Relaxed point defects in HfVCrGa4 (P4/nmm)

Each is one defect in a periodic cell, named by the atoms that it adds and removes. Nearby atoms may have rearranged, and its site needn't be the most stable one. Unless it was free, the lattice is the bulk crystal's, which may come from another functional.

One interstitial H atom (Cr2Ga8HHf2V2, net moment 2.1 μB), relaxed in r2SCAN with the lattice free:
15
Lattice="0.033 0 5.2025 6.4686 0 0.041 0 6.5063 0" pbc="T T T"
V 1.555 4.834 0.011
Hf 1.577 1.581 1.256
Ga 6.055 3.549 1.324
Ga 3.533 3.558 1.342
Ga 3.533 6.11 1.342
Ga 6.055 6.119 1.324
Cr 4.823 1.581 2.635
Cr 1.507 4.834 2.563
Ga 0.306 0.305 3.89
Ga 2.837 0.353 3.893
Ga 2.837 2.809 3.893
Ga 0.306 2.856 3.89
H 2.828 4.834 3.931
Hf 4.827 4.834 3.989
V 4.798 1.581 5.226
